Relaxed structures: Sb2S3

In Sb2S3, one S atom in 24 (site 1 of 6) was replaced by As, Se or Br. All runs used one cell of 40 atoms, in which the atoms and the lattice relaxed.

Sb2S3 (P-1), relaxed in r2SCAN+rVV10 (our DFT code):
{"group": "P-1", "cell": {"a": 6.209, "b": 8.809, "c": 10.714, "alpha": 99.47, "beta": 102.55, "gamma": 90.76}, "sites": [["S", "2i", 0.0279, 0.0808, 0.3745], ["S", "2i", 0.1105, 0.2697, 0.8806], ["S", "2i", 0.1837, 0.397, 0.2513], ["S", "2i", 0.3073, 0.4204, 0.6153], ["S", "2i", 0.3792, 0.7642, 0.8776], ["S", "2i", 0.4295, 0.8897, 0.2444], ["Sb", "2i", 0.0048, 0.8581, 0.845], ["Sb", "2i", 0.1261, 0.8107, 0.3373], ["Sb", "2i", 0.4515, 0.6888, 0.6561], ["Sb", "2i", 0.4573, 0.3682, 0.8393]]}

Sb2S3 (P-1), relaxed in HSE06+D3(BJ) (our DFT code):
{"group": "P-1", "cell": {"a": 6.137, "b": 8.401, "c": 10.368, "alpha": 99.29, "beta": 102.46, "gamma": 90.64}, "sites": [["S", "2i", 0.0249, 0.0839, 0.3776], ["S", "2i", 0.1075, 0.2725, 0.8834], ["S", "2i", 0.1851, 0.4037, 0.2508], ["S", "2i", 0.301, 0.4239, 0.61], ["S", "2i", 0.3852, 0.7691, 0.8815], ["S", "2i", 0.4294, 0.894, 0.2486], ["Sb", "2i", 0.0067, 0.8609, 0.85], ["Sb", "2i", 0.1266, 0.8026, 0.3419], ["Sb", "2i", 0.4578, 0.3737, 0.8413], ["Sb", "2i", 0.4581, 0.7003, 0.6519]]}

Sb2S3 (P-1), relaxed in LDA (CP2K) (doubtful: it relaxed to a cell whose proportions differ from the given one's by over 8%):
{"group": "P-1", "cell": {"a": 6.315, "b": 8.157, "c": 10.24, "alpha": 97.12, "beta": 103.33, "gamma": 91.67}, "sites": [["S", "2i", 0.0226, 0.0852, 0.38], ["S", "2i", 0.1426, 0.262, 0.8844], ["S", "2i", 0.1705, 0.4104, 0.2485], ["S", "2i", 0.3218, 0.4231, 0.604], ["S", "2i", 0.382, 0.8935, 0.2311], ["S", "2i", 0.4117, 0.7657, 0.8756], ["Sb", "2i", 0.0451, 0.8614, 0.8576], ["Sb", "2i", 0.1046, 0.7894, 0.3413], ["Sb", "2i", 0.4893, 0.3794, 0.8465], ["Sb", "2i", 0.4928, 0.7094, 0.6383]]}

Se substituting for S (site 1 of 6) in Sb2S3 (P-1), 1 in 24, relaxed in r2SCAN+D3(BJ) (our DFT code):
40
Lattice="6.1113 8.8492 -0.0302 6.3024 -8.8876 -0.0082 -3.7994 1.8112 -10.3111" pbc="T T T"
S 1.476 -0.818 -9.09
S 5.958 3.63 -9.103
S 1.353 8.085 -9.1
S -0.286 3.685 -9.043
Sb 8.231 2.794 -8.77
Sb -0.749 -1.786 -8.676
Sb 5.417 -1.731 -8.681
Sb 1.96 2.767 -8.731
S 3.016 -3.965 -7.765
S -1.681 0.324 -7.817
S 4.493 0.391 -7.819
S 2.919 4.834 -7.771
Sb 8.662 -0.587 -6.882
Sb 5.058 -4.88 -6.776
Sb 2.411 -0.468 -6.847
Sb 4.981 3.911 -6.827
S 1.664 1.837 -6.471
S 5.833 -2.591 -6.378
Se 7.992 1.856 -6.367
S 5.759 6.192 -6.402
S 2.86 -4.431 -3.965
S 2.782 4.387 -3.972
S 0.706 -0.056 -3.87
S 6.895 -0.063 -3.866
Sb 3.545 6.678 -3.566
Sb 3.634 -2.148 -3.533
Sb 6.171 2.249 -3.473
Sb -0.01 2.26 -3.503
S 5.695 -3.073 -2.592
S 10.3 1.393 -2.592
S 5.607 5.784 -2.604
S 4.097 1.405 -2.474
Sb 3.164 3.539 -1.658
Sb 9.399 3.514 -1.71
Sb 0.407 -0.982 -1.606
Sb 6.627 -1.006 -1.61
S 7.227 -6.285 -1.264
S 2.661 -1.869 -1.26
S 8.884 -1.9 -1.3
S 7.167 2.584 -1.255

Se substituting for S (site 1 of 6) in Sb2S3 (P-1), 1 in 24, relaxed in rVV10 (our DFT code):
40
Lattice="6.2583 8.7319 0.0519 6.4672 -8.779 -0.0042 -3.9679 1.7447 -10.3325" pbc="T T T"
S 1.426 -0.823 -9.102
S 6.008 3.538 -9.081
S 1.309 7.984 -9.062
S -0.41 3.617 -9.04
Sb 1.889 2.719 -8.761
Sb 8.339 2.748 -8.763
Sb -0.851 -1.804 -8.695
Sb 5.485 -1.749 -8.661
S 3.036 -3.864 -7.793
S -1.834 0.327 -7.805
S 4.479 0.402 -7.807
S 2.933 4.797 -7.756
Sb 8.786 -0.652 -6.786
Sb 2.38 -0.532 -6.81
Sb 5.035 -4.896 -6.711
Sb 4.969 3.75 -6.747
S 1.61 1.817 -6.435
S 5.899 -2.585 -6.285
Se 8.13 1.861 -6.275
S 5.826 6.05 -6.276
S 2.934 -4.356 -4.029
S 2.865 4.301 -4
S 0.733 -0.123 -3.892
S 7.081 -0.118 -3.838
Sb 3.713 6.612 -3.572
Sb 3.799 -2.06 -3.549
Sb 0.008 2.246 -3.535
Sb 6.327 2.235 -3.434
S 5.827 -3.118 -2.545
S 10.594 1.312 -2.545
S 5.736 5.609 -2.514
S 4.243 1.315 -2.404
Sb 0.447 -1.012 -1.559
Sb 3.237 3.484 -1.606
Sb 9.64 3.458 -1.632
Sb 6.843 -1.039 -1.517
S 7.409 -6.243 -1.233
S 2.757 -1.86 -1.22
S 9.154 -1.909 -1.244
S 7.357 2.514 -1.175

Se substituting for S (site 1 of 6) in Sb2S3 (P-1), 1 in 24, relaxed in r2SCAN+rVV10 (our DFT code):
40
Lattice="6.1079 8.8357 -0.0287 6.3027 -8.8766 -0.005 -3.8027 1.8104 -10.315" pbc="T T T"
S 1.473 -0.818 -9.097
S 5.945 3.625 -9.105
S 1.349 8.072 -9.108
S -0.296 3.682 -9.048
Sb 8.222 2.789 -8.772
Sb -0.756 -1.785 -8.681
Sb 5.409 -1.733 -8.683
Sb 1.953 2.764 -8.735
S 3.008 -3.955 -7.76
S -1.685 0.329 -7.822
S 4.488 0.395 -7.822
S 2.909 4.832 -7.768
Sb 8.655 -0.593 -6.882
Sb 5.049 -4.878 -6.772
Sb 2.406 -0.471 -6.85
Sb 4.971 3.902 -6.823
S 1.656 1.836 -6.472
S 5.827 -2.585 -6.374
Se 7.981 1.852 -6.366
S 5.751 6.186 -6.399
S 2.861 -4.428 -3.967
S 2.782 4.379 -3.975
S 0.711 -0.056 -3.871
S 6.897 -0.065 -3.864
Sb 3.547 6.673 -3.57
Sb 3.638 -2.143 -3.536
Sb 6.17 2.248 -3.47
Sb -0.009 2.262 -3.502
S 5.699 -3.076 -2.595
S 10.298 1.384 -2.586
S 5.608 5.771 -2.608
S 4.095 1.398 -2.471
Sb 3.166 3.537 -1.655
Sb 9.399 3.51 -1.704
Sb 0.41 -0.98 -1.604
Sb 6.627 -1.007 -1.605
S 7.225 -6.275 -1.255
S 2.668 -1.869 -1.257
S 8.888 -1.9 -1.295
S 7.163 2.58 -1.247

Se substituting for S (site 1 of 6) in Sb2S3 (P-1), 1 in 24, relaxed in HSE06+D3(BJ) (our DFT code):
40
Lattice="6.0488 8.4195 0.0038 6.2322 -8.452 -0.003 -3.7899 1.7049 -9.9961" pbc="T T T"
S 1.427 -0.811 -8.835
S 5.817 3.4 -8.842
S -0.37 3.456 -8.786
S 1.326 7.654 -8.825
Sb 1.882 2.599 -8.502
Sb 8.095 2.63 -8.533
Sb -0.798 -1.757 -8.425
Sb 5.32 -1.718 -8.42
S 2.943 -3.72 -7.523
S -1.719 0.326 -7.523
S 4.387 0.385 -7.546
S 2.855 4.637 -7.51
Sb 8.516 -0.652 -6.591
Sb 2.342 -0.55 -6.588
Sb 4.841 3.587 -6.553
Sb 4.894 -4.764 -6.503
S 1.586 1.745 -6.232
S 5.753 -2.513 -6.105
Se 7.843 1.787 -6.117
S 5.688 5.832 -6.116
S 2.804 -4.161 -3.898
S 2.741 4.199 -3.889
S 0.732 -0.074 -3.776
S 6.853 -0.074 -3.751
Sb 3.662 -1.921 -3.455
Sb 3.583 6.452 -3.487
Sb 0.008 2.235 -3.434
Sb 6.108 2.225 -3.375
S 5.641 -2.983 -2.503
S 10.212 1.302 -2.522
S 5.559 5.435 -2.493
S 4.078 1.299 -2.389
Sb 3.145 3.418 -1.561
Sb 9.314 3.399 -1.604
Sb 0.422 -0.92 -1.502
Sb 6.585 -0.944 -1.486
S 7.136 -5.953 -1.179
S 8.848 -1.775 -1.204
S 2.681 -1.743 -1.171
S 7.085 2.479 -1.156

Se substituting for S (site 1 of 6) in Sb2S3 (P-1), 1 in 24, relaxed in LDA (CP2K) (doubtful: it relaxed to a cell whose proportions differ from the given one's by over 8%):
40
Lattice="6.1519 8.1226 0.14 6.4926 -8.2609 -0.1491 -3.9084 1.5236 -9.8499" pbc="T T T"
S 1.266 -0.847 -8.758
S 7.591 -0.873 -8.742
S 5.805 3.115 -8.64
S -0.58 3.243 -8.552
Sb 8.11 2.35 -8.476
Sb 5.332 -1.885 -8.403
Sb 1.694 2.375 -8.446
Sb 5.172 6.249 -8.268
S -2.007 0.22 -7.568
S 4.263 0.235 -7.637
S 2.984 -3.691 -7.53
S 2.826 4.407 -7.382
Sb 8.638 -0.923 -6.529
Sb 2.288 -0.768 -6.532
Sb 4.809 -4.855 -6.346
Sb 4.706 3.223 -6.302
S 1.611 1.583 -6.111
S 5.796 -2.577 -6.012
Se 8.042 1.574 -6.002
S 5.673 5.486 -5.893
S 3.058 -4.09 -3.997
S 0.779 -0.147 -3.759
S 2.961 3.974 -3.838
S 7.05 -0.201 -3.738
Sb 4.06 -1.839 -3.59
Sb 3.92 6.245 -3.503
Sb 0.138 2.226 -3.362
Sb 6.382 2.151 -3.275
S 5.92 -3.052 -2.515
S 10.747 1.128 -2.348
S 5.772 5.12 -2.333
S 4.428 1.161 -2.138
Sb 3.582 -4.887 -1.641
Sb 7.011 -1.02 -1.41
Sb 0.663 -0.933 -1.424
Sb 3.376 3.307 -1.423
S 7.604 -5.946 -1.26
S 9.302 -1.84 -1.306
S 2.948 -1.761 -1.246
S 7.493 2.209 -1.097

Br substituting for S (site 1 of 6) in Sb2S3 (P-1), 1 in 24, relaxed in r2SCAN+D3(BJ) (our DFT code):
40
Lattice="6.3143 8.9141 0.3199 6.1641 -8.6787 0.2543 -4.2695 1.6542 -10.4585" pbc="T T T"
S -0.13 3.472 -9.114
S 6.075 3.697 -8.86
S 1.461 7.984 -8.925
Sb 2.024 -6.002 -8.761
S 1.481 -0.58 -8.827
Sb -0.755 -1.711 -8.581
Sb 2.117 2.637 -8.614
Sb 5.369 -1.607 -8.305
S 3.06 4.932 -7.904
S 2.979 -3.939 -7.83
S -1.849 0.239 -7.587
S 4.536 0.445 -7.225
Sb 2.603 7.6 -6.798
Sb 4.923 -4.933 -6.68
Sb 4.955 3.954 -6.654
Sb 2.309 -0.326 -6.528
S 1.673 2.026 -6.259
S 5.755 -2.682 -6.105
Br 7.801 2.084 -5.991
S 5.91 6.12 -6.046
S 2.423 -4.246 -3.828
S 0.322 -0.101 -3.842
S 2.485 4.56 -3.789
S 6.57 -0.03 -3.567
Sb 5.788 -6.46 -3.269
Sb 3.244 -2.013 -3.257
Sb 5.854 2.291 -3.272
Sb 3.285 6.817 -3.241
S 3.681 1.479 -2.481
S 9.94 1.619 -2.182
S 5.266 5.856 -2.155
S 5.19 -2.949 -2.102
Sb 2.763 3.565 -1.538
Sb 6.11 -0.806 -1.263
Sb 8.948 3.685 -1.247
Sb 6.174 7.953 -1.244
S 2.104 -1.797 -1.072
S 6.666 -6.075 -0.97
S 6.709 2.695 -0.991
S 8.36 -1.662 -0.781

Br substituting for S (site 1 of 6) in Sb2S3 (P-1), 1 in 24, relaxed in rVV10 (our DFT code):
40
Lattice="6.4699 8.8624 0.3243 6.2847 -8.6071 0.285 -4.389 1.6509 -10.4944" pbc="T T T"
S -0.215 3.502 -9.155
S 1.431 7.955 -8.984
S 1.449 -0.549 -8.853
S 6.154 3.75 -8.891
Sb 2.013 -5.866 -8.828
Sb 2.087 2.667 -8.672
Sb -0.836 -1.676 -8.604
Sb 5.41 -1.57 -8.319
S 3.119 5.013 -7.916
S 2.984 -3.817 -7.76
S -1.987 0.319 -7.625
S 4.545 0.533 -7.243
Sb 2.562 7.627 -6.789
Sb 4.961 -4.898 -6.622
Sb 5.005 3.943 -6.621
Sb 2.302 -0.307 -6.505
S 1.64 2.088 -6.246
S 5.827 -2.598 -6.039
Br 7.886 2.103 -5.977
S 5.981 6.146 -5.983
S 2.492 -4.267 -3.886
S 0.394 -0.137 -3.868
S 2.598 4.501 -3.851
S 6.768 -0.075 -3.585
Sb 5.931 -6.394 -3.262
Sb 3.364 -2.003 -3.313
Sb 6.009 2.282 -3.275
Sb 3.421 6.799 -3.284
S 3.819 1.398 -2.458
S 5.41 5.749 -2.176
S 5.312 -3.029 -2.134
S 10.231 1.551 -2.143
Sb 2.887 3.544 -1.521
Sb 6.274 -0.857 -1.234
Sb 9.185 3.664 -1.215
Sb 6.383 7.853 -1.215
S 2.209 -1.84 -1.059
S 6.835 -5.976 -0.905
S 6.889 2.682 -0.946
S 8.582 -1.686 -0.739

Br substituting for S (site 1 of 6) in Sb2S3 (P-1), 1 in 24, relaxed in r2SCAN+rVV10 (our DFT code):
40
Lattice="6.3188 8.904 0.3331 6.1586 -8.6615 0.253 -4.2775 1.6407 -10.4672" pbc="T T T"
S -0.14 3.458 -9.12
S 6.065 3.683 -8.858
S 1.46 7.975 -8.918
Sb 2.014 -6.001 -8.773
S 1.474 -0.583 -8.833
Sb -0.765 -1.72 -8.588
Sb 2.109 2.621 -8.62
Sb 5.362 -1.611 -8.307
S 3.053 4.922 -7.907
S 2.966 -3.934 -7.843
S -1.856 0.233 -7.586
S 4.527 0.442 -7.222
Sb 2.598 7.579 -6.787
Sb 4.905 -4.939 -6.685
Sb 4.944 3.935 -6.649
Sb 2.298 -0.337 -6.527
S 1.662 2.02 -6.259
S 5.745 -2.687 -6.104
Br 7.794 2.086 -5.983
S 5.903 6.102 -6.036
S 2.421 -4.235 -3.834
S 0.323 -0.107 -3.845
S 2.486 4.559 -3.789
S 6.571 -0.029 -3.565
Sb 5.783 -6.445 -3.275
Sb 3.248 -2.001 -3.259
Sb 5.854 2.297 -3.267
Sb 3.294 6.816 -3.236
S 3.68 1.477 -2.48
S 9.937 1.617 -2.178
S 5.19 -2.948 -2.098
S 5.27 5.843 -2.143
Sb 2.761 3.565 -1.533
Sb 6.108 -0.8 -1.257
Sb 8.949 3.687 -1.236
Sb 6.177 7.943 -1.23
S 2.106 -1.793 -1.069
S 6.656 -6.063 -0.969
S 6.706 2.694 -0.98
S 8.361 -1.654 -0.774

Br substituting for S (site 1 of 6) in Sb2S3 (P-1), 1 in 24, relaxed in HSE06+D3(BJ) (our DFT code):
40
Lattice="6.2548 8.5743 0.3071 6.0354 -8.2991 0.2792 -4.223 1.5906 -10.1475" pbc="T T T"
S -0.177 3.317 -8.88
S 1.481 7.705 -8.67
S 1.452 -0.652 -8.616
S 5.941 3.563 -8.609
Sb 1.973 -5.718 -8.536
Sb -0.805 -1.668 -8.357
Sb 2.08 2.515 -8.414
Sb 5.299 -1.579 -8.064
S 2.993 4.782 -7.661
S 2.901 -3.694 -7.516
S -1.829 0.31 -7.346
S 4.422 0.456 -7.008
Sb 2.573 7.355 -6.52
Sb 4.806 -4.788 -6.4
Sb 4.84 3.748 -6.4
Sb 2.242 -0.394 -6.312
S 1.6 1.947 -6.061
S 5.686 -2.563 -5.838
Br 7.648 2.075 -5.767
S 5.788 5.911 -5.805
S 0.344 -0.111 -3.752
S 2.314 -4.026 -3.739
S 2.432 4.429 -3.721
S 6.489 -0.042 -3.47
Sb 5.682 -6.098 -3.172
Sb 3.213 -1.833 -3.189
Sb 5.769 2.27 -3.181
Sb 3.281 6.659 -3.175
S 3.623 1.411 -2.421
S 9.806 1.582 -2.122
S 5.206 5.591 -2.095
S 5.091 -2.883 -2.035
Sb 2.751 3.498 -1.458
Sb 5.992 -0.752 -1.161
Sb 8.825 3.63 -1.158
Sb 6.109 7.666 -1.165
S 2.111 -1.664 -0.989
S 6.53 -5.746 -0.862
S 6.602 2.623 -0.899
S 8.258 -1.518 -0.68

Br substituting for S (site 1 of 6) in Sb2S3 (P-1), 1 in 24, relaxed in LDA (CP2K):
40
Lattice="6.2946 8.3917 0.4645 6.1278 -8.1602 0.4289 -4.5261 1.5716 -10.2587" pbc="T T T"
S -0.478 3.307 -8.844
S 1.173 7.281 -8.761
Sb 1.848 -5.424 -8.69
S 1.276 -0.656 -8.598
Sb -0.99 -1.703 -8.466
Sb 1.832 2.52 -8.472
S 5.772 3.572 -8.459
Sb 4.98 -1.689 -7.926
S -2.209 0.313 -7.654
S 2.894 4.818 -7.572
S 2.687 -3.614 -7.208
S 4.18 0.477 -6.955
Sb 2.192 7.25 -6.52
Sb 1.984 -0.361 -6.227
Sb 4.64 3.662 -6.194
Sb 4.612 -4.849 -6.141
S 1.364 2.021 -6.041
Br 7.404 1.886 -5.713
S 5.45 -2.537 -5.616
S 5.557 5.9 -5.634
S 2.379 -4.108 -3.733
S 2.493 4.317 -3.72
S 0.489 -0.051 -3.6
Sb 3.261 -1.84 -3.252
S 6.56 -0.145 -3.276
Sb 3.282 6.635 -3.206
Sb 5.847 2.2 -3
Sb 5.793 -5.911 -2.933
S 3.683 1.311 -2.242
S 5.203 5.454 -2.121
S 5.072 -2.975 -1.993
S 10.013 1.437 -1.697
Sb 2.909 3.537 -1.373
S 2.13 -1.79 -0.988
Sb 6.011 -0.853 -0.941
Sb 8.913 3.57 -0.879
Sb 6.138 7.412 -0.908
S 6.612 2.618 -0.672
S 6.635 -5.349 -0.567
S 8.336 -1.58 -0.51
